Relaxed point defects in La2Zn2SbAsO2 (P2/m)

Each is one defect in a periodic cell, named by the atoms that it adds and removes. Nearby atoms may have rearranged, and its site needn't be the most stable one. Unless it was free, the lattice is the bulk crystal's, which may come from another functional.

One interstitial Zn atom (As8La16O16Sb8Zn17, charge +1, atomic moments summing to 0.6 μB), loosely relaxed in r2SCAN:
65
Lattice="7.2598 -8.3588 0.0053 7.2598 8.3588 0.0053 -2.2786 0 10.9467" pbc="T T T"
O 8.439 -6.236 0.815
O 4.804 -4.141 0.819
O 8.443 -2.052 0.815
O 4.803 0.046 0.841
O 12.059 0.03 0.823
O 8.438 2.124 0.822
O 4.802 4.201 0.841
O 8.442 6.297 0.817
La 6.014 -6.236 1.422
La 5.997 -2.058 1.423
La 2.381 0.032 1.441
La 9.653 0.035 1.435
La 6.006 2.123 1.433
La 9.66 4.211 1.435
La 5.997 6.309 1.419
La 9.642 -4.145 1.45
As 3.515 -2.079 3.607
As 10.788 -2.025 3.616
As 3.524 2.127 3.645
As 10.871 2.124 3.597
Sb 7.215 -4.134 3.716
Sb -0.042 0.031 3.713
Sb 7.225 0.009 3.735
Sb 7.226 4.246 3.738
Zn 4.633 -0.002 4.314
Zn 4.638 4.257 4.317
Zn 4.68 -4.13 4.384
Zn 11.949 0.03 4.394
Zn 8.622 2.132 4.467
Zn 8.535 -2.088 4.648
Zn 1.267 -2.014 4.647
Zn 1.226 2.132 4.615
Zn 6.176 2.121 5.548
Zn 3.639 -2.091 6.211
Zn 10.906 -2.023 6.222
Zn 10.921 2.122 6.231
Zn 3.563 2.121 6.298
Zn 7.473 -4.155 6.488
Zn 0.216 0.039 6.485
Zn 7.53 -0.053 6.558
Zn 7.53 4.292 6.564
Sb 4.935 -4.143 7.148
Sb 4.931 0.005 7.137
Sb 4.938 4.236 7.14
Sb 12.199 0.038 7.156
As 8.621 2.121 7.199
As 8.649 -2.101 7.26
As 1.39 -2.011 7.258
As 1.326 2.123 7.254
La 6.155 -6.237 9.43
La 2.517 -4.14 9.413
La 6.168 -2.062 9.438
La 2.512 0.044 9.432
La 9.781 0.031 9.417
La 6.156 2.124 9.443
La 2.509 4.205 9.432
La 6.168 6.312 9.442
O 3.719 -6.233 10.036
O 7.36 -4.145 10.042
O 3.727 -2.048 10.046
O 0.106 0.034 10.034
O 7.363 0.047 10.024
O 7.36 4.203 10.026
O 3.724 6.295 10.043
O 3.73 2.127 10.05

O in place of one As atom (As7La16O17Sb8Zn16, charge +1), loosely relaxed in r2SCAN:
64
Lattice="7.2598 -8.3588 0.0053 7.2598 8.3588 0.0053 -2.2786 0 10.9467" pbc="T T T"
O 8.543 -6.272 0.883
O 4.838 -4.177 0.884
O 8.491 -2.11 0.869
O 4.813 0.033 0.892
O 12.096 -0.004 0.888
O 8.467 2.086 0.862
O 4.814 4.14 0.89
O 8.487 6.281 0.867
La 6.077 2.085 1.421
La 6.038 -6.27 1.48
La 9.686 -4.164 1.464
La 6.041 -2.101 1.493
La 2.424 -0.026 1.451
La 9.682 -0.007 1.507
La 9.683 4.179 1.504
La 6.039 6.276 1.491
As 10.844 -2.165 3.693
As 3.587 -2.011 3.685
As 10.858 2.088 3.681
Sb 7.346 -4.224 3.774
Sb 0.088 0.042 3.766
Sb 7.16 0.042 3.755
O 3.585 2.093 3.783
Sb 7.157 4.132 3.759
Zn 4.759 -4.162 4.423
Zn 12.019 -0.013 4.433
Zn 4.555 0.344 4.382
Zn 4.549 3.849 4.382
Zn 1.663 2.09 4.509
Zn 1.268 -2.125 4.618
Zn 8.525 -2.053 4.627
Zn 8.561 2.088 4.607
Zn 3.647 -2.116 6.287
Zn 10.907 -2.073 6.292
Zn 10.941 2.087 6.312
Zn 7.516 -4.141 6.52
Zn 0.254 -0.042 6.514
Zn 7.543 0.009 6.507
Zn 7.547 4.161 6.509
Zn 3.672 2.088 6.771
Sb 4.986 -0.023 7.123
Sb 4.99 4.201 7.124
Sb 4.98 -4.18 7.187
Sb 12.237 -0.007 7.196
As 1.349 2.088 7.204
As 1.387 -2.109 7.283
As 8.649 -2.072 7.29
As 8.66 2.085 7.281
La 6.2 -6.272 9.479
La 2.553 -4.181 9.468
La 6.2 -2.088 9.477
La 2.545 -0.017 9.467
La 9.814 -0.002 9.472
La 6.223 2.086 9.468
La 2.542 4.194 9.464
La 6.2 6.263 9.476
O 3.787 -6.271 10.105
O 7.404 -4.173 10.066
O 3.757 -2.07 10.109
O 0.146 -0.013 10.055
O 7.395 -0.001 10.09
O 3.774 2.089 10.057
O 7.395 4.174 10.088
O 3.756 6.245 10.107

O in place of one Sb atom (As8La16O17Sb7Zn16, charge +1), loosely relaxed in r2SCAN:
64
Lattice="7.2598 -8.3588 0.0053 7.2598 8.3588 0.0053 -2.2786 0 10.9467" pbc="T T T"
O 8.445 -6.304 0.897
O 4.852 -4.203 0.88
O 8.488 -2.093 0.877
O 4.806 0.002 0.891
O 12.159 0.001 0.907
O 8.486 2.095 0.883
O 4.848 4.209 0.877
O 8.445 6.306 0.898
La 6.048 -6.269 1.473
La 9.695 -4.162 1.512
La 6.028 -2.088 1.495
La 2.415 0 1.481
La 9.706 0.004 1.522
La 6.025 2.093 1.493
La 9.697 4.161 1.507
La 6.052 6.269 1.475
As 3.454 -2.022 3.675
As 10.982 -2.034 3.685
O 0.012 0.001 3.696
As 3.46 2.022 3.673
As 10.983 2.039 3.689
Sb 7.263 -4.254 3.802
Sb 7.279 0.002 3.791
Sb 7.263 4.259 3.803
Zn 12.495 0.003 4.346
Zn 4.669 -4.122 4.413
Zn 1.007 -1.679 4.424
Zn 4.714 0 4.399
Zn 1.013 1.688 4.414
Zn 4.672 4.131 4.406
Zn 8.644 -2.095 4.653
Zn 8.644 2.103 4.654
Zn 3.67 -2.067 6.272
Zn 10.934 -2.122 6.316
Zn 3.67 2.066 6.273
Zn 10.932 2.124 6.321
Zn 7.512 -4.173 6.549
Zn 7.524 -0.001 6.565
Zn 7.513 4.174 6.551
Zn 0.252 0.003 6.794
Sb 12.242 0.003 7.082
Sb 4.971 -4.153 7.194
As 1.377 -2.067 7.166
Sb 4.983 0.001 7.201
As 1.378 2.075 7.166
Sb 4.971 4.157 7.191
As 8.659 -2.093 7.297
As 8.657 2.097 7.298
La 6.191 -6.261 9.491
La 2.548 -4.174 9.463
La 6.2 -2.082 9.483
La 2.568 0.002 9.48
La 9.826 0.005 9.466
La 6.205 2.085 9.491
La 2.551 4.175 9.459
La 6.183 6.268 9.491
O 3.773 -6.267 10.083
O 7.399 -4.202 10.101
O 3.74 -2.086 10.114
O 0.14 0.001 10.072
O 7.445 -0.001 10.111
O 3.743 2.089 10.112
O 7.397 4.21 10.097
O 3.768 6.273 10.084

O in place of one La atom (As8La15O17Sb8Zn16, charge -3), loosely relaxed in r2SCAN:
64
Lattice="7.2598 -8.3588 0.0053 7.2598 8.3588 0.0053 -2.2786 0 10.9467" pbc="T T T"
O 4.433 -0.631 0.785
O 9.282 2.14 0.776
O 4.585 4.631 0.794
O 8.399 -6.215 0.899
O 4.895 -4.165 0.921
O 8.493 -2.096 0.896
O 12.139 0.01 0.919
O 8.434 6.322 0.905
La 6.024 -6.247 1.506
La 9.678 -4.143 1.505
La 6.045 -2.066 1.492
La 2.379 -0.006 1.51
La 9.721 0.021 1.501
La 9.765 4.244 1.503
La 6.029 6.286 1.506
Sb 7.235 0.077 3.715
As 3.545 2.107 3.688
Sb 7.232 4.117 3.706
Sb 7.249 -4.162 3.826
As 3.563 -2.07 3.751
As 10.821 -2.087 3.763
Sb -0.02 0.011 3.826
As 10.855 2.105 3.751
Zn 4.718 0.05 4.397
Zn 4.721 4.155 4.404
Zn 4.71 -4.151 4.464
Zn 11.962 0.005 4.464
Zn 1.245 -2.15 4.643
Zn 8.505 -2.01 4.648
Zn 8.553 2.099 4.647
Zn 1.308 2.102 4.71
Zn 3.674 -2.062 6.32
Zn 3.667 2.106 6.288
Zn 10.934 2.105 6.34
Zn 10.941 -2.108 6.354
Zn 7.521 0.003 6.481
Zn 7.512 4.213 6.483
Zn 7.534 -4.181 6.571
Zn 0.283 0.03 6.576
Sb 4.983 -4.16 7.216
Sb 4.988 0.025 7.187
Sb 12.243 0.017 7.215
As 1.399 -2.068 7.318
As 8.656 -2.08 7.331
As 8.643 2.11 7.309
Sb 4.992 4.168 7.25
As 1.413 2.109 7.372
La 6.172 -6.242 9.502
La 2.549 -4.153 9.485
La 6.182 -2.057 9.501
La 9.825 0.016 9.479
La 2.5 4.291 9.523
La 6.209 6.32 9.501
La 2.588 -0.048 9.556
La 6.274 2.052 9.571
O 3.822 2.084 9.992
O 3.732 -6.259 10.111
O 7.346 -4.188 10.06
O 3.84 -2.178 10.062
O 7.487 -0.101 10.059
O 0.01 0.089 10.07
O 7.46 4.358 10.073
O 3.802 6.334 10.071
O 4.468 0.918 10.729

O in place of one La atom (As8La15O17Sb8Zn16, charge -5), loosely relaxed in r2SCAN:
64
Lattice="7.2598 -8.3588 0.0053 7.2598 8.3588 0.0053 -2.2786 0 10.9467" pbc="T T T"
O 8.055 -5.723 0.768
O 5.453 -0.062 0.838
O 8.184 5.751 0.834
O 11.983 -0.074 0.948
O 8.6 2.04 0.936
O 4.777 -4.203 0.955
O 8.453 -2.092 0.951
O 4.846 4.29 0.975
La 5.888 2.089 1.425
La 5.936 -6.268 1.485
La 9.683 -4.242 1.467
La 6.064 -2.158 1.497
La 9.641 -0.036 1.538
La 9.638 4.135 1.537
La 6.026 6.248 1.499
Sb 0.073 -0.022 3.643
As 3.553 2.052 3.643
As 3.57 -2.149 3.726
As 10.825 -2.103 3.746
Sb 7.244 -4.192 3.831
Sb 7.216 -0.009 3.825
As 10.832 2.046 3.755
Sb 7.214 4.136 3.816
Zn 4.641 -0.037 4.391
Zn 4.7 -4.2 4.515
Zn 12.076 -0.033 4.455
Zn 4.658 4.124 4.451
Zn 1.288 -2.111 4.641
Zn 1.293 2.057 4.603
Zn 8.539 -2.09 4.714
Zn 8.537 2.071 4.702
Zn 3.702 2.06 6.22
Zn 3.701 -2.208 6.345
Zn 10.92 2.024 6.349
Zn 10.932 -2.089 6.367
Zn 0.249 -0.06 6.462
Zn 7.51 -4.228 6.565
Zn 7.438 -0.051 6.568
Zn 7.495 4.159 6.562
As 1.426 2.037 7.198
Sb 4.943 4.141 7.221
Sb 5.002 -4.305 7.315
As 1.398 -2.129 7.282
As 8.625 -2.126 7.31
Sb 4.89 -0.033 7.251
Sb 12.253 -0.013 7.267
As 8.624 2.041 7.29
La 2.531 -4.238 9.505
La 6.115 -2.106 9.527
La 9.744 -0.059 9.511
La 6.241 2.067 9.53
La 2.479 4.049 9.547
La 6.14 6.185 9.557
La 6.562 -6.395 9.696
La 2.374 0.109 9.664
O 0.071 -0.277 9.882
O 7.423 -3.929 10.062
O 3.771 -2.291 10.118
O 7.361 -0.06 10.108
O 4.037 2.276 10.098
O 7.451 4.105 10.07
O 3.678 6.314 10.09
O 10.621 2.005 10.155
O 1.403 2.066 10.629

O in place of one Zn atom (As8La16O17Sb8Zn15, charge -2), loosely relaxed in r2SCAN:
64
Lattice="7.2598 -8.3588 0.0053 7.2598 8.3588 0.0053 -2.2786 0 10.9467" pbc="T T T"
O 8.431 -6.29 0.891
O 4.809 -4.224 0.896
O 8.563 -2.253 0.858
O 4.666 -0.002 0.855
O 12.16 0.004 0.919
O 8.564 2.253 0.859
O 4.812 4.222 0.901
O 8.431 6.288 0.893
La 6.01 -6.261 1.51
La 9.686 -4.235 1.529
La 2.397 0 1.546
La 9.517 -0.001 1.537
La 9.685 4.236 1.538
La 6.006 6.263 1.501
La 6.104 -1.932 1.567
La 6.105 1.927 1.567
O 7.297 -0.002 1.855
As 3.543 -2.128 3.676
As 3.542 2.132 3.672
Sb 7.161 -4.158 3.816
As 10.634 -2.026 3.767
Sb -0.082 0.002 3.829
As 10.636 2.027 3.765
Sb 7.162 4.157 3.819
Zn 4.574 -4.228 4.388
Sb 6.515 -0.001 4.444
Zn 11.878 0.001 4.439
Zn 4.574 4.233 4.387
Zn 1.285 -2.118 4.588
Zn 1.285 2.124 4.589
Zn 8.317 -1.963 4.791
Zn 8.318 1.965 4.788
Zn 3.693 -2.054 6.188
Zn 3.693 2.059 6.183
Zn 10.955 -2.097 6.339
Zn 10.955 2.095 6.337
Zn 7.515 -4.202 6.558
Zn 0.269 0 6.568
Zn 7.516 4.198 6.561
Zn 7.77 -0.003 6.827
Sb 5.108 0.006 7.017
Sb 4.974 -4.154 7.22
Sb 12.234 -0.001 7.24
Sb 4.974 4.157 7.22
As 1.43 -2.083 7.296
As 1.432 2.086 7.295
As 8.713 -2.153 7.425
As 8.714 2.15 7.423
La 6.188 -6.282 9.489
La 2.565 -4.135 9.527
La 6.227 -2.124 9.528
La 2.535 -0.001 9.484
La 6.222 2.128 9.525
La 2.563 4.141 9.536
La 6.192 6.283 9.492
La 9.834 -0.002 9.554
O 3.762 -6.256 10.128
O 7.419 -4.267 10.071
O 3.8 -2.014 10.118
O 0.118 0.001 10.075
O 7.384 0.004 10.123
O 3.799 2.014 10.116
O 7.421 4.263 10.078
O 3.768 6.259 10.122

O in place of one Zn atom (As8La16O17Sb8Zn15, charge -4), loosely relaxed in r2SCAN:
64
Lattice="7.2598 -8.3588 0.0053 7.2598 8.3588 0.0053 -2.2786 0 10.9467" pbc="T T T"
O 3.634 2.059 0.137
O 8.47 -2.076 0.95
O 8.465 6.166 0.935
O 8.297 -6.3 0.959
O 4.844 -4.238 0.956
O 4.946 -0.19 0.966
O 12.106 -0.042 0.962
O 8.626 2.05 0.951
O 4.923 4.318 0.998
La 6.002 -6.316 1.533
La 9.778 -4.351 1.519
La 2.571 0.113 1.518
La 5.847 2.049 1.513
La 6.104 6.278 1.544
La 6.084 -2.164 1.586
La 9.652 -0.036 1.615
La 9.697 4.16 1.581
As 3.634 -2.131 3.71
As 10.872 -2.102 3.745
Sb 7.302 -4.215 3.843
Sb 0.086 -0.04 3.836
Sb 7.116 -0.006 3.849
As 10.885 2.027 3.766
As 3.647 2.06 3.759
Sb 7.245 4.105 3.842
Zn 4.716 -4.2 4.443
Zn 12.05 -0.043 4.497
Zn 4.692 4.16 4.47
Zn 1.381 -2.192 4.65
Zn 8.554 -2.016 4.626
Zn 8.569 1.972 4.646
Zn 1.382 2.084 4.66
Zn 3.776 -2.049 6.238
Zn 3.769 1.971 6.279
Zn 10.947 -2.104 6.391
Zn 10.946 2.075 6.388
Zn 7.434 -0.043 6.539
Zn 7.55 -4.207 6.605
Zn 0.309 -0.062 6.609
Zn 7.517 4.156 6.623
Sb 5.011 -4.21 7.267
As 1.465 -2.133 7.331
As 8.665 -2.11 7.339
Sb 12.276 -0.008 7.282
As 8.655 2.041 7.326
As 1.452 2.054 7.315
Sb 4.952 4.13 7.267
Sb 4.963 -0.03 7.353
La 2.579 -4.218 9.535
La 9.826 -0.042 9.541
La 6.433 -6.304 9.618
La 6.165 -2.074 9.559
La 2.527 0.08 9.604
La 6.264 2.035 9.577
La 2.5 4.023 9.616
La 6.19 6.188 9.551
O 7.346 -4.072 10.102
O 0.09 -0.187 10.109
O 7.444 4.157 10.137
O 3.786 6.278 10.145
O 3.662 -6.318 10.152
O 3.774 -2.193 10.174
O 7.45 -0.048 10.175
O 3.961 2.09 10.156

As in place of one O atom (As9La16O15Sb8Zn16, charge -1), loosely relaxed in r2SCAN:
64
Lattice="7.2598 -8.3588 0.0053 7.2598 8.3588 0.0053 -2.2786 0 10.9467" pbc="T T T"
As 8.264 -6.263 0.853
O 4.7 -4.025 0.934
O 8.502 -2.062 0.878
O 11.96 -0.156 0.939
O 4.936 -0.04 0.888
O 8.482 2.091 0.883
O 4.946 4.217 0.889
O 8.507 6.246 0.874
La 5.583 -6.269 1.545
La 9.832 -3.998 1.495
La 6.081 -2.132 1.471
La 2.568 -0.174 1.489
La 9.625 -0.014 1.501
La 6.049 2.091 1.47
La 9.626 4.195 1.499
La 6.083 6.311 1.47
As 3.612 2.091 3.611
As 3.584 -2.122 3.734
As 10.848 -2.052 3.74
Sb 7.258 -4.188 3.772
Sb -0.002 0.011 3.764
Sb 7.224 -0.013 3.76
As 10.731 2.093 3.773
Sb 7.226 4.191 3.759
Zn 4.7 -0.002 4.417
Zn 4.702 4.188 4.416
Zn 4.722 -4.204 4.458
Zn 11.985 0.037 4.458
Zn 1.335 2.092 4.514
Zn 1.281 -2.086 4.659
Zn 8.542 -2.09 4.664
Zn 8.45 2.09 4.71
Zn 3.807 2.089 6.186
Zn 3.71 -2.095 6.335
Zn 10.968 -2.089 6.335
Zn 10.923 2.089 6.366
Zn 7.567 -4.176 6.477
Zn 0.311 -0.009 6.469
Zn 7.565 -0.026 6.504
Zn 7.563 4.196 6.506
Sb 5.009 -4.203 7.228
Sb 5.04 -0.004 7.172
Sb 12.269 0.02 7.227
As 1.553 2.089 7.177
Sb 5.039 4.183 7.171
As 1.427 -2.091 7.276
As 8.688 -2.093 7.281
As 8.639 2.088 7.265
La 6.57 -6.282 9.108
La 2.471 -4.166 9.485
La 6.233 -2.122 9.465
La 2.646 -0.044 9.458
La 9.729 -0.014 9.49
La 6.22 2.089 9.486
La 2.645 4.225 9.458
La 6.232 6.301 9.461
O 7.607 -4.025 10.013
O 0.335 -0.13 9.995
O 3.811 -2.095 10.082
O 7.338 -0.016 10.069
O 3.814 2.087 10.088
O 7.338 4.197 10.067
O 3.815 6.275 10.081
O 10.172 2.089 10.233

As in place of one La atom (As9La15O16Sb8Zn16, charge -2), loosely relaxed in r2SCAN:
64
Lattice="7.2598 -8.3588 0.0053 7.2598 8.3588 0.0053 -2.2786 0 10.9467" pbc="T T T"
O 4.548 -0.439 0.785
O 4.59 4.662 0.782
O 8.424 -6.272 0.887
O 4.837 -4.177 0.895
O 8.543 -2.143 0.881
O 12.11 0.017 0.899
O 8.548 2.137 0.854
O 8.506 6.266 0.879
As 6.752 1.424 0.99
La 6.032 -6.253 1.506
La 9.708 -4.187 1.494
La 6.072 -2.045 1.474
La 9.66 -0.07 1.479
La 2.401 -0.008 1.493
La 9.692 4.236 1.506
La 6.022 6.3 1.487
As 3.551 -2.085 3.717
As 10.819 -2.084 3.719
Sb 7.222 0.07 3.749
As 3.54 2.095 3.703
As 10.82 2.089 3.662
Sb 7.221 4.144 3.729
Sb 7.245 -4.175 3.803
Sb -0.013 0.018 3.813
Zn 4.699 -4.175 4.411
Zn 4.69 0.031 4.373
Zn 11.96 0.009 4.416
Zn 4.708 4.159 4.378
Zn 1.241 -2.136 4.65
Zn 8.516 -2.033 4.621
Zn 1.304 2.105 4.71
Zn 8.549 2.12 4.651
Zn 3.679 -2.085 6.296
Zn 10.943 -2.091 6.304
Zn 3.673 2.095 6.288
Zn 10.947 2.09 6.288
Zn 7.538 0.004 6.527
Zn 7.532 4.231 6.479
Zn 7.534 -4.186 6.566
Zn 0.292 0.023 6.565
Sb 4.978 -4.179 7.185
Sb 4.989 0.004 7.196
Sb 12.25 0.011 7.186
Sb 4.992 4.185 7.202
As 1.423 -2.061 7.337
As 8.668 -2.085 7.306
As 8.667 2.111 7.281
As 1.419 2.103 7.372
La 6.249 2.078 9.394
La 6.188 -6.259 9.489
La 2.565 -4.173 9.471
La 6.206 -2.095 9.486
La 2.58 -0.026 9.526
La 9.842 0.004 9.474
La 2.562 4.224 9.527
La 6.22 6.296 9.478
O 7.345 -4.229 10.05
O 0.064 0.048 10.05
O 3.733 -6.26 10.111
O 3.841 -2.184 10.069
O 7.476 -0.007 10.068
O 3.865 2.174 10.12
O 7.425 4.173 10.086
O 3.861 6.349 10.063

As in place of one La atom (As9La15O16Sb8Zn16, charge -4), loosely relaxed in r2SCAN:
64
Lattice="7.2598 -8.3588 0.0053 7.2598 8.3588 0.0053 -2.2786 0 10.9467" pbc="T T T"
O 4.058 -1.328 0.536
O 9.729 2.196 0.658
O 4.59 4.619 0.784
O 8.375 -6.234 0.901
O 4.943 -4.198 0.905
O 8.553 -2.167 0.896
O 12.147 -0.019 0.906
O 8.382 6.391 0.908
As 6.514 1.179 0.956
La 6.056 -2.061 1.439
La 5.992 -6.271 1.471
La 9.697 -4.17 1.493
La 2.412 -0.034 1.496
La 9.69 0.045 1.47
La 9.863 4.361 1.455
La 6.013 6.28 1.476
As 10.83 -2.065 3.729
Sb 7.183 0.11 3.675
As 3.543 2.122 3.715
Sb 7.264 4.143 3.681
Sb 7.234 -4.159 3.796
As 3.562 -2.033 3.8
Sb -0.007 0.026 3.806
As 10.834 2.124 3.755
Zn 11.97 0.031 4.447
Zn 4.746 4.176 4.389
Zn 4.708 -4.138 4.464
Zn 4.696 0.08 4.456
Zn 8.501 -1.997 4.568
Zn 1.232 -2.127 4.668
Zn 1.302 2.124 4.713
Zn 8.533 2.109 4.658
Zn 10.953 -2.099 6.314
Zn 3.653 2.137 6.31
Zn 10.92 2.114 6.32
Zn 3.677 -2.034 6.353
Zn 7.522 4.233 6.456
Zn 7.522 -4.18 6.556
Zn 0.267 0.027 6.556
Zn 7.494 0.03 6.554
Sb 4.969 -4.153 7.205
As 8.654 -2.065 7.247
Sb 12.231 0.03 7.202
Sb 5.012 4.191 7.237
As 1.395 -2.051 7.335
Sb 4.971 0.06 7.261
As 1.386 2.1 7.348
As 8.623 2.127 7.304
La 6.154 -6.223 9.504
La 2.533 -4.131 9.487
La 6.218 -2.087 9.508
La 9.811 0.011 9.486
La 2.55 4.174 9.516
La 6.209 6.362 9.507
La 2.544 -0.04 9.626
La 6.215 2.082 9.7
O 7.367 -4.237 10.047
O 3.929 -2.264 10.023
O 7.487 -0.126 10.032
O 3.692 2.11 9.951
O 7.38 4.404 10.046
O 3.811 6.339 10.044
O 3.718 -6.264 10.078
O 0.05 0.18 10.051

As in place of one La atom (As9La15O16Sb8Zn16, charge -6), loosely relaxed in r2SCAN:
64
Lattice="7.2598 -8.3588 0.0053 7.2598 8.3588 0.0053 -2.2786 0 10.9467" pbc="T T T"
O 11.572 -3.059 0.587
O 4.279 -1.168 0.56
As 4.354 2.071 0.71
O 9.162 2.09 0.799
O 4.925 -4.227 0.93
O 8.472 -2 0.922
O 12.176 0.05 0.935
O 8.465 6.171 0.922
O 8.24 -6.272 0.964
La 6.031 -6.269 1.514
La 9.757 -4.193 1.509
La 6.074 -2.175 1.47
La 2.49 -0.002 1.502
La 9.769 -0.035 1.471
La 9.773 4.215 1.47
La 6.075 6.36 1.476
Sb 7.22 0.068 3.665
As 10.855 2.093 3.722
Sb 7.225 4.119 3.668
As 3.571 -2.094 3.754
As 10.827 -2.083 3.761
As 3.485 2.091 3.84
Sb 7.284 -4.184 3.852
Sb 0.022 0.014 3.85
Zn 4.717 0.046 4.413
Zn 4.718 4.142 4.411
Zn 4.733 -4.17 4.468
Zn 11.989 -0.001 4.473
Zn 8.542 2.092 4.613
Zn 1.247 -2.169 4.656
Zn 8.505 -1.995 4.663
Zn 1.289 2.095 4.86
Zn 3.745 -2.094 6.302
Zn 11.003 -2.097 6.308
Zn 10.984 2.085 6.292
Zn 3.676 2.089 6.382
Zn 7.548 -0.044 6.461
Zn 7.549 4.209 6.458
Zn 7.589 -4.193 6.625
Zn 0.329 0.001 6.619
Sb 5.028 -4.205 7.206
Sb 5.031 -0.022 7.216
Sb 12.288 0.017 7.208
As 8.698 2.086 7.235
Sb 5.032 4.198 7.218
As 1.477 -2.078 7.313
As 8.736 -2.113 7.32
As 1.413 2.083 7.472
La 2.628 -4.141 9.493
La 6.289 -2.113 9.52
La 9.893 -0.033 9.494
La 6.351 2.086 9.491
La 6.285 6.291 9.516
La 6.257 -6.272 9.615
La 2.644 0.122 9.659
O 4.193 2.09 9.671
La 2.649 4.027 9.664
O 3.69 -6.267 10.082
O 7.149 -4.173 10.074
O 4.005 -2.285 10.062
O 7.547 -0.095 10.053
O -0.118 -0.012 10.062
O 7.546 4.271 10.052
O 4.004 6.481 10.068

As in place of one La atom (As9La15O16Sb8Zn16, charge -5, atomic moments summing to 0.6 μB), loosely relaxed in r2SCAN:
64
Lattice="7.2598 -8.3588 0.0053 7.2598 8.3588 0.0053 -2.2786 0 10.9467" pbc="T T T"
O 11.518 -3.016 0.567
O 4.248 -1.185 0.555
O 9.126 2.089 0.801
O 8.308 -6.273 0.922
O 4.929 -4.228 0.919
O 8.472 -2.045 0.911
O 12.185 0.047 0.924
O 8.469 6.218 0.912
As 4.686 2.082 1.031
La 6.053 -6.271 1.501
La 9.744 -4.18 1.485
La 6.065 -2.158 1.473
La 2.482 -0.01 1.477
La 9.771 -0.041 1.47
La 9.774 4.219 1.47
La 6.065 6.339 1.472
Sb 7.261 0.054 3.696
As 3.604 2.089 3.696
As 10.866 2.09 3.724
Sb 7.264 4.124 3.696
Sb 7.301 -4.19 3.841
As 3.586 -2.092 3.759
As 10.845 -2.087 3.763
Sb 0.04 0.01 3.838
Zn 4.755 0.026 4.415
Zn 4.756 4.159 4.412
Zn 4.749 -4.18 4.46
Zn 12.007 0.005 4.465
Zn 8.557 2.089 4.644
Zn 1.267 -2.161 4.672
Zn 8.528 -2.015 4.677
Zn 1.37 2.091 4.738
Zn 3.708 -2.088 6.315
Zn 10.968 -2.097 6.319
Zn 10.951 2.087 6.308
Zn 3.671 2.089 6.374
Zn 7.544 -0.041 6.48
Zn 7.544 4.209 6.48
Zn 7.564 -4.201 6.608
Zn 0.303 0.01 6.601
Sb 5.004 -4.194 7.202
Sb 5.012 -0.012 7.214
Sb 12.264 0.011 7.204
Sb 5.013 4.191 7.217
As 1.445 -2.066 7.334
As 8.707 -2.12 7.339
As 8.67 2.086 7.281
As 1.408 2.085 7.421
La 6.204 -6.272 9.548
La 2.6 -4.141 9.489
La 6.275 -2.121 9.51
La 9.864 -0.04 9.492
La 6.277 2.087 9.536
La 6.274 6.3 9.509
La 2.599 0.087 9.665
O 4.02 2.091 9.748
La 2.597 4.079 9.663
O 7.212 -4.221 10.048
O 3.982 -2.238 10.049
O -0.046 0.036 10.04
O 3.715 -6.269 10.08
O 7.503 -0.088 10.055
O 7.499 4.264 10.055
O 3.982 6.419 10.05

As in place of one Zn atom (As9La16O16Sb8Zn15, charge +1), relaxed in r2SCAN:
64
Lattice="7.2598 -8.3588 0.0053 7.2598 8.3588 0.0053 -2.2786 0 10.9467" pbc="T T T"
O 8.474 -6.269 0.867
O 4.841 -4.179 0.868
O 8.473 -2.083 0.858
O 4.838 0 0.859
O 12.097 -0.001 0.873
O 8.488 2.091 0.855
O 4.842 4.177 0.855
O 8.47 6.259 0.859
La 6.027 -2.079 1.431
La 6.075 2.087 1.44
La 6.025 6.26 1.431
La 6.023 -6.271 1.454
La 9.693 -4.168 1.454
La 2.43 -0.014 1.452
La 9.682 -0.002 1.483
La 9.687 4.178 1.482
As 3.656 2.085 3.605
As 3.595 -2.107 3.655
As 10.855 -2.082 3.662
As 10.83 2.086 3.659
Sb 7.241 -4.135 3.751
Sb -0.017 -0.041 3.754
Sb 7.242 -0.023 3.756
Sb 7.242 4.199 3.756
Zn 4.672 -4.212 4.453
Zn 4.708 -0.034 4.454
Zn 11.935 0.027 4.456
As 1.33 2.093 4.549
Zn 4.709 4.208 4.453
Zn 8.541 2.09 4.638
Zn 1.344 -2.103 4.686
Zn 8.604 -2.076 4.691
Zn 3.685 -2.088 6.306
Zn 10.946 -2.092 6.312
Zn 10.937 2.088 6.305
Zn 3.674 2.089 6.442
Zn 7.538 0.009 6.517
Zn 7.539 4.17 6.518
Zn 7.519 -4.159 6.634
Zn 0.258 -0.021 6.628
Sb 4.976 -4.178 7.184
Sb 4.999 -0.006 7.18
Sb 12.237 0.001 7.187
Sb 4.999 4.188 7.18
As 1.406 -2.099 7.28
As 8.664 -2.077 7.286
As 8.662 2.091 7.269
As 1.375 2.091 7.426
La 2.552 4.173 9.448
La 6.202 -6.274 9.494
La 2.547 -4.18 9.453
La 6.2 -2.079 9.473
La 2.56 0.009 9.45
La 9.814 0 9.456
La 6.218 2.088 9.461
La 6.2 6.266 9.473
O 3.743 -6.268 10.088
O 7.389 -4.16 10.068
O 3.765 -2.091 10.072
O 0.138 -0.022 10.065
O 7.409 0.004 10.075
O 3.803 2.093 10.076
O 7.404 4.176 10.074
O 3.764 6.266 10.071
